Relaxed structures from a DFT study of the reaction H* + H* → H2(g) (recombinative desorption) at neighbouring atoms of two dimers in one row (Ge-H and Ge-H) on otherwise clean Si(001)-2×1, with its top three layers of Ge

They can include metastable forms and reference structures, such as a clean host or a free molecule. Learned potentials proposed many of the starting structures, and made any amorphous part.

A slab (Ge48H34Si64), relaxed in r2SCAN+rVV10 with the first 64 atoms held:
146
Lattice="15.3748 0 0 0 15.3748 0 0 0 22.5" pbc="T T F"
H 1.922 0.789 6
H 5.766 0.789 6
H 9.609 0.789 6
H 13.453 0.789 6
H 1.922 3.055 6
H 5.766 3.055 6
H 9.609 3.055 6
H 13.453 3.055 6
H 1.922 4.633 6
H 5.766 4.633 6
H 9.609 4.633 6
H 13.453 4.633 6
H 1.922 6.899 6
H 5.766 6.899 6
H 9.609 6.899 6
H 13.453 6.899 6
H 1.922 8.476 6
H 5.766 8.476 6
H 9.609 8.476 6
H 13.453 8.476 6
H 1.922 10.742 6
H 5.766 10.742 6
H 9.609 10.742 6
H 13.453 10.742 6
H 1.922 12.32 6
H 5.766 12.32 6
H 9.609 12.32 6
H 13.453 12.32 6
H 1.922 14.586 6
H 5.766 14.586 6
H 9.609 14.586 6
H 13.453 14.586 6
Si 1.922 1.922 6.968
Si 5.766 1.922 6.968
Si 9.609 1.922 6.968
Si 13.453 1.922 6.968
Si 1.922 5.766 6.968
Si 5.766 5.766 6.968
Si 9.609 5.766 6.968
Si 13.453 5.766 6.968
Si 1.922 9.609 6.968
Si 5.766 9.609 6.968
Si 9.609 9.609 6.968
Si 13.453 9.609 6.968
Si 1.922 13.453 6.968
Si 5.766 13.453 6.968
Si 9.609 13.453 6.968
Si 13.453 13.453 6.968
Si 0 1.922 8.327
Si 3.844 1.922 8.327
Si 7.687 1.922 8.327
Si 11.531 1.922 8.327
Si 0 5.766 8.327
Si 3.844 5.766 8.327
Si 7.687 5.766 8.327
Si 11.531 5.766 8.327
Si 0 9.609 8.327
Si 3.844 9.609 8.327
Si 7.687 9.609 8.327
Si 11.531 9.609 8.327
Si 0 13.453 8.327
Si 3.844 13.453 8.327
Si 7.687 13.453 8.327
Si 11.531 13.453 8.327
Si 7.653 0 9.695
Si 11.549 0.001 9.679
Si 15.332 -0.001 9.696
Si 3.882 3.843 9.691
Si 7.672 3.844 9.679
Si 11.568 3.843 9.692
Si 15.35 3.848 9.687
Si 3.863 7.688 9.685
Si 7.643 7.689 9.673
Si 11.554 7.687 9.677
Si 15.34 7.688 9.686
Si 3.888 11.531 9.693
Si 7.671 11.531 9.679
Si 11.57 11.531 9.687
Si 15.358 11.528 9.685
Si 3.868 15.373 9.687
Si 9.593 7.706 10.931
Si 1.927 3.846 10.966
Si 9.616 3.861 10.969
Si 1.915 7.688 10.97
Si 1.933 11.53 10.969
Si 9.619 11.524 10.957
Si 1.915 15.371 10.967
Si 9.611 15.364 10.972
Si 5.79 3.839 11.107
Si 13.461 3.86 11.122
Si 5.755 7.695 11.106
Si 13.443 7.69 11.102
Si 5.791 11.529 11.115
Si 13.468 11.522 11.109
Si 5.755 15.363 11.122
Si 13.422 15.37 11.117
Ge 1.921 1.922 12.334
Ge 9.613 1.927 12.329
Ge 1.921 5.765 12.344
Ge 9.634 5.798 12.304
Ge 1.924 9.61 12.346
Ge 9.615 9.604 12.311
Ge 9.58 13.441 12.334
Ge 1.919 13.452 12.345
Ge 5.757 5.768 12.538
Ge 5.766 1.919 12.555
Ge 13.453 1.928 12.556
Ge 13.428 5.786 12.578
Ge 5.786 9.605 12.565
Ge 13.429 9.603 12.57
Ge 5.785 13.443 12.577
Ge 13.435 13.439 12.558
Ge 7.777 5.836 13.891
Ge 11.409 5.94 13.935
Ge 11.408 9.544 13.916
Ge 7.817 9.601 13.908
Ge 11.434 13.19 13.93
Ge 0.066 1.785 13.955
Ge 7.762 1.753 13.955
Ge 3.777 2.056 13.954
Ge 11.459 2.089 13.952
Ge 3.783 5.629 13.959
Ge 0.055 5.914 13.959
Ge 0.054 9.468 13.954
Ge 3.792 9.749 13.957
Ge 3.785 13.304 13.96
Ge 7.793 13.471 13.967
Ge 0.052 13.586 13.956
Ge 8.756 3.813 14.8
Ge 0.982 3.851 14.777
Ge 2.863 7.692 14.782
Ge 0.979 11.526 14.78
Ge 10.47 15.329 14.781
Ge 2.858 15.366 14.776
Ge 8.532 7.701 15.299
Ge 8.495 11.515 15.278
Ge 3.341 3.84 15.644
Ge 0.498 15.372 15.644
Ge 11.07 3.959 15.656
Ge 0.504 7.692 15.651
Ge 11.023 7.729 15.738
Ge 10.987 11.417 15.722
Ge 3.338 11.526 15.651
Ge 8.154 15.321 15.653
H 7.672 7.676 16.579
H 7.678 11.478 16.587

A slab (Ge48H34Si64), relaxed in r2SCAN+rVV10 with the first 64 atoms held:
146
Lattice="15.3748 0 0 0 15.3748 0 0 0 25" pbc="T T F"
H 1.922 0.789 6
H 5.766 0.789 6
H 9.609 0.789 6
H 13.453 0.789 6
H 1.922 3.055 6
H 5.766 3.055 6
H 9.609 3.055 6
H 13.453 3.055 6
H 1.922 4.633 6
H 5.766 4.633 6
H 9.609 4.633 6
H 13.453 4.633 6
H 1.922 6.899 6
H 5.766 6.899 6
H 9.609 6.899 6
H 13.453 6.899 6
H 1.922 8.476 6
H 5.766 8.476 6
H 9.609 8.476 6
H 13.453 8.476 6
H 1.922 10.742 6
H 5.766 10.742 6
H 9.609 10.742 6
H 13.453 10.742 6
H 1.922 12.32 6
H 5.766 12.32 6
H 9.609 12.32 6
H 13.453 12.32 6
H 1.922 14.586 6
H 5.766 14.586 6
H 9.609 14.586 6
H 13.453 14.586 6
Si 1.922 1.922 6.968
Si 5.766 1.922 6.968
Si 9.609 1.922 6.968
Si 13.453 1.922 6.968
Si 1.922 5.766 6.968
Si 5.766 5.766 6.968
Si 9.609 5.766 6.968
Si 13.453 5.766 6.968
Si 1.922 9.609 6.968
Si 5.766 9.609 6.968
Si 9.609 9.609 6.968
Si 13.453 9.609 6.968
Si 1.922 13.453 6.968
Si 5.766 13.453 6.968
Si 9.609 13.453 6.968
Si 13.453 13.453 6.968
Si 0 1.922 8.327
Si 3.844 1.922 8.327
Si 7.687 1.922 8.327
Si 11.531 1.922 8.327
Si 0 5.766 8.327
Si 3.844 5.766 8.327
Si 7.687 5.766 8.327
Si 11.531 5.766 8.327
Si 0 9.609 8.327
Si 3.844 9.609 8.327
Si 7.687 9.609 8.327
Si 11.531 9.609 8.327
Si 0 13.453 8.327
Si 3.844 13.453 8.327
Si 7.687 13.453 8.327
Si 11.531 13.453 8.327
Si 7.653 0 9.695
Si 11.549 0.001 9.68
Si 15.332 -0.001 9.696
Si 3.882 3.843 9.69
Si 7.672 3.844 9.679
Si 11.568 3.843 9.691
Si 15.35 3.848 9.687
Si 3.862 7.688 9.685
Si 7.642 7.688 9.673
Si 11.553 7.687 9.677
Si 15.341 7.688 9.686
Si 3.888 11.531 9.693
Si 7.671 11.531 9.679
Si 11.57 11.531 9.687
Si 15.358 11.529 9.685
Si 3.867 15.373 9.687
Si 9.592 7.707 10.931
Si 1.927 3.848 10.966
Si 9.616 3.861 10.969
Si 1.914 7.689 10.971
Si 1.933 11.532 10.969
Si 9.62 11.525 10.958
Si 1.915 15.372 10.968
Si 9.61 15.364 10.973
Si 5.79 3.838 11.106
Si 13.461 3.86 11.122
Si 5.754 7.695 11.106
Si 13.443 7.69 11.102
Si 5.791 11.528 11.115
Si 13.469 11.521 11.109
Si 5.755 15.362 11.122
Si 13.421 15.37 11.117
Ge 1.921 1.924 12.333
Ge 9.613 1.928 12.33
Ge 1.92 5.765 12.347
Ge 9.633 5.798 12.304
Ge 1.924 9.611 12.345
Ge 9.614 9.604 12.311
Ge 9.579 13.443 12.335
Ge 1.919 13.453 12.347
Ge 5.756 5.767 12.538
Ge 5.766 1.919 12.555
Ge 13.453 1.927 12.556
Ge 13.429 5.785 12.577
Ge 5.786 9.604 12.566
Ge 13.429 9.602 12.57
Ge 5.786 13.442 12.577
Ge 13.435 13.438 12.559
Ge 7.776 5.836 13.891
Ge 11.409 5.941 13.933
Ge 11.408 9.536 13.914
Ge 7.816 9.6 13.909
Ge 11.435 13.188 13.93
Ge 0.066 1.785 13.954
Ge 7.761 1.753 13.956
Ge 3.776 2.054 13.953
Ge 11.459 2.089 13.952
Ge 3.784 5.625 13.962
Ge 0.054 5.913 13.961
Ge 0.055 9.467 13.954
Ge 3.79 9.745 13.955
Ge 3.787 13.3 13.962
Ge 7.792 13.471 13.967
Ge 0.051 13.586 13.958
Ge 8.754 3.813 14.8
Ge 0.978 3.851 14.779
Ge 2.863 7.688 14.782
Ge 0.977 11.525 14.783
Ge 10.472 15.327 14.779
Ge 2.86 15.362 14.776
Ge 8.529 7.699 15.299
Ge 8.493 11.516 15.277
Ge 0.5 -0.001 15.644
Ge 3.339 3.836 15.645
Ge 11.07 3.96 15.657
Ge 0.506 7.692 15.651
Ge 11.021 7.726 15.74
Ge 10.985 11.414 15.722
Ge 3.338 11.521 15.651
Ge 8.156 15.32 15.65
H 7.668 7.674 16.579
H 7.678 11.478 16.587

A slab (Ge48H36Si64), relaxed in r2SCAN+rVV10 with the first 64 atoms held:
148
Lattice="15.3748 0 0 0 15.3748 0 0 0 25" pbc="T T F"
H 1.922 0.789 6
H 5.766 0.789 6
H 9.609 0.789 6
H 13.453 0.789 6
H 1.922 3.055 6
H 5.766 3.055 6
H 9.609 3.055 6
H 13.453 3.055 6
H 1.922 4.633 6
H 5.766 4.633 6
H 9.609 4.633 6
H 13.453 4.633 6
H 1.922 6.899 6
H 5.766 6.899 6
H 9.609 6.899 6
H 13.453 6.899 6
H 1.922 8.476 6
H 5.766 8.476 6
H 9.609 8.476 6
H 13.453 8.476 6
H 1.922 10.742 6
H 5.766 10.742 6
H 9.609 10.742 6
H 13.453 10.742 6
H 1.922 12.32 6
H 5.766 12.32 6
H 9.609 12.32 6
H 13.453 12.32 6
H 1.922 14.586 6
H 5.766 14.586 6
H 9.609 14.586 6
H 13.453 14.586 6
Si 1.922 1.922 6.968
Si 5.766 1.922 6.968
Si 9.609 1.922 6.968
Si 13.453 1.922 6.968
Si 1.922 5.766 6.968
Si 5.766 5.766 6.968
Si 9.609 5.766 6.968
Si 13.453 5.766 6.968
Si 1.922 9.609 6.968
Si 5.766 9.609 6.968
Si 9.609 9.609 6.968
Si 13.453 9.609 6.968
Si 1.922 13.453 6.968
Si 5.766 13.453 6.968
Si 9.609 13.453 6.968
Si 13.453 13.453 6.968
Si 0 1.922 8.327
Si 3.844 1.922 8.327
Si 7.687 1.922 8.327
Si 11.531 1.922 8.327
Si 0 5.766 8.327
Si 3.844 5.766 8.327
Si 7.687 5.766 8.327
Si 11.531 5.766 8.327
Si 0 9.609 8.327
Si 3.844 9.609 8.327
Si 7.687 9.609 8.327
Si 11.531 9.609 8.327
Si 0 13.453 8.327
Si 3.844 13.453 8.327
Si 7.687 13.453 8.327
Si 11.531 13.453 8.327
Si 3.866 -0.001 9.684
Si 7.65 0.001 9.692
Si 11.547 0.002 9.68
Si 15.337 0.001 9.688
Si 3.881 3.842 9.688
Si 7.671 3.841 9.679
Si 11.569 3.842 9.691
Si 15.352 3.845 9.683
Si 3.863 7.687 9.683
Si 7.654 7.687 9.686
Si 11.55 7.687 9.68
Si 15.334 7.686 9.69
Si 3.884 11.532 9.69
Si 7.669 11.532 9.681
Si 11.564 11.531 9.686
Si 15.356 11.531 9.683
Si 1.915 0 10.964
Si 1.928 3.846 10.964
Si 9.615 3.849 10.969
Si 1.914 7.687 10.967
Si 9.603 7.694 10.965
Si 1.93 11.534 10.967
Si 9.616 11.526 10.966
Si 9.603 15.371 10.971
Si 13.433 0.008 11.101
Si 5.785 3.835 11.101
Si 13.469 3.849 11.116
Si 5.753 7.69 11.103
Si 13.434 7.682 11.11
Si 5.785 11.535 11.11
Si 13.465 11.528 11.103
Si 5.75 15.368 11.116
Ge 1.921 1.923 12.335
Ge 9.609 1.923 12.346
Ge 1.923 5.765 12.342
Ge 9.647 5.768 12.327
Ge 1.921 9.611 12.339
Ge 9.609 9.61 12.329
Ge 1.923 13.456 12.342
Ge 9.573 13.452 12.33
Ge 5.766 1.921 12.549
Ge 13.452 1.922 12.55
Ge 5.752 5.76 12.528
Ge 5.762 9.606 12.543
Ge 13.457 9.611 12.542
Ge 13.468 13.457 12.528
Ge 13.437 5.765 12.561
Ge 5.781 13.452 12.562
Ge 3.78 2.055 13.95
Ge 7.759 5.779 13.891
Ge 7.773 9.606 13.898
Ge 11.446 9.61 13.898
Ge 11.463 13.436 13.894
Ge 0.063 1.783 13.951
Ge 7.745 1.768 13.967
Ge 11.472 2.072 13.966
Ge 3.786 5.621 13.957
Ge 11.441 5.664 13.953
Ge 0.056 5.904 13.951
Ge 0.059 9.468 13.953
Ge 3.783 9.747 13.951
Ge 3.789 13.309 13.953
Ge 0.06 13.593 13.956
Ge 7.778 13.552 13.954
Ge 10.491 0.051 14.813
Ge 0.982 3.846 14.774
Ge 8.727 3.788 14.813
Ge 2.864 7.684 14.772
Ge 0.98 11.529 14.774
Ge 2.863 15.367 14.775
Ge 8.407 7.688 15.217
Ge 10.883 7.659 15.194
Ge 10.812 11.527 15.218
Ge 8.336 11.556 15.195
Ge 0.503 0.003 15.642
Ge 3.342 3.835 15.642
Ge 11.089 3.87 15.643
Ge 0.505 7.684 15.64
Ge 3.339 11.529 15.641
Ge 8.13 15.345 15.643
H 7.794 7.665 16.624
H 11.437 7.695 16.627
H 7.781 11.522 16.628
H 11.425 11.549 16.624

A slab (Ge48H34Si64), relaxed in r2SCAN+rVV10 with the first 64 atoms held:
146
Lattice="15.3748 0 0 0 15.3748 0 0 0 25" pbc="T T F"
H 1.922 0.789 6
H 5.766 0.789 6
H 9.609 0.789 6
H 13.453 0.789 6
H 1.922 3.055 6
H 5.766 3.055 6
H 9.609 3.055 6
H 13.453 3.055 6
H 1.922 4.633 6
H 5.766 4.633 6
H 9.609 4.633 6
H 13.453 4.633 6
H 1.922 6.899 6
H 5.766 6.899 6
H 9.609 6.899 6
H 13.453 6.899 6
H 1.922 8.476 6
H 5.766 8.476 6
H 9.609 8.476 6
H 13.453 8.476 6
H 1.922 10.742 6
H 5.766 10.742 6
H 9.609 10.742 6
H 13.453 10.742 6
H 1.922 12.32 6
H 5.766 12.32 6
H 9.609 12.32 6
H 13.453 12.32 6
H 1.922 14.586 6
H 5.766 14.586 6
H 9.609 14.586 6
H 13.453 14.586 6
Si 1.922 1.922 6.968
Si 5.766 1.922 6.968
Si 9.609 1.922 6.968
Si 13.453 1.922 6.968
Si 1.922 5.766 6.968
Si 5.766 5.766 6.968
Si 9.609 5.766 6.968
Si 13.453 5.766 6.968
Si 1.922 9.609 6.968
Si 5.766 9.609 6.968
Si 9.609 9.609 6.968
Si 13.453 9.609 6.968
Si 1.922 13.453 6.968
Si 5.766 13.453 6.968
Si 9.609 13.453 6.968
Si 13.453 13.453 6.968
Si 0 1.922 8.327
Si 3.844 1.922 8.327
Si 7.687 1.922 8.327
Si 11.531 1.922 8.327
Si 0 5.766 8.327
Si 3.844 5.766 8.327
Si 7.687 5.766 8.327
Si 11.531 5.766 8.327
Si 0 9.609 8.327
Si 3.844 9.609 8.327
Si 7.687 9.609 8.327
Si 11.531 9.609 8.327
Si 0 13.453 8.327
Si 3.844 13.453 8.327
Si 7.687 13.453 8.327
Si 11.531 13.453 8.327
Si 7.648 0.001 9.695
Si 11.543 0.003 9.683
Si 15.33 0 9.692
Si 3.877 3.84 9.683
Si 7.666 3.845 9.677
Si 11.572 3.842 9.687
Si 15.359 3.842 9.675
Si 3.862 7.688 9.681
Si 7.651 7.689 9.689
Si 11.55 7.688 9.679
Si 15.333 7.689 9.69
Si 3.887 11.533 9.688
Si 7.679 11.528 9.691
Si 11.575 11.53 9.689
Si 15.364 11.534 9.679
Si 3.863 15.373 9.685
Si 1.927 3.842 10.964
Si 9.616 3.838 10.959
Si 1.914 7.69 10.965
Si 9.606 7.708 10.967
Si 1.935 11.535 10.966
Si 9.634 11.535 10.981
Si 1.91 15.371 10.965
Si 9.6 15.364 10.977
Si 5.776 3.829 11.095
Si 13.478 3.834 11.099
Si 5.75 7.697 11.106
Si 13.429 7.695 11.109
Si 5.784 11.542 11.11
Si 13.481 11.545 11.099
Si 5.746 15.36 11.116
Si 13.425 15.373 11.11
Ge 1.915 1.921 12.336
Ge 9.604 1.926 12.344
Ge 1.917 5.766 12.334
Ge 9.608 5.773 12.312
Ge 1.916 9.611 12.338
Ge 1.917 13.454 12.346
Ge 9.585 9.603 12.364
Ge 9.581 13.454 12.356
Ge 5.755 1.916 12.543
Ge 13.446 1.92 12.547
Ge 5.722 5.756 12.512
Ge 13.469 5.756 12.522
Ge 5.749 9.618 12.544
Ge 13.451 9.629 12.534
Ge 5.789 13.448 12.574
Ge 13.427 13.456 12.552
Ge 3.774 2.054 13.95
Ge 11.483 5.592 13.91
Ge 7.718 5.746 13.878
Ge 0.058 5.9 13.948
Ge 0.053 9.478 13.945
Ge 7.738 9.683 13.927
Ge 11.483 9.861 13.948
Ge 0.044 13.591 13.949
Ge 7.728 1.727 13.957
Ge 0.054 1.775 13.953
Ge 11.461 2.039 13.958
Ge 3.77 5.626 13.956
Ge 3.774 9.758 13.956
Ge 3.787 13.309 13.954
Ge 11.446 13.295 13.96
Ge 7.784 13.506 13.97
Ge 10.778 7.72 14.722
Ge 0.976 3.837 14.77
Ge 8.69 3.754 14.795
Ge 2.855 7.694 14.769
Ge 0.97 11.536 14.778
Ge 2.857 15.365 14.774
Ge 10.521 15.355 14.775
Ge 8.34 7.694 15.153
Ge 8.451 11.566 15.261
Ge 3.336 3.837 15.64
Ge 11.053 3.843 15.641
Ge 0.492 7.69 15.631
Ge 3.33 11.536 15.648
Ge 8.164 15.324 15.63
Ge 0.497 15.369 15.641
Ge 10.984 11.561 15.686
H 7.972 7.635 16.64
H 7.683 11.533 16.598
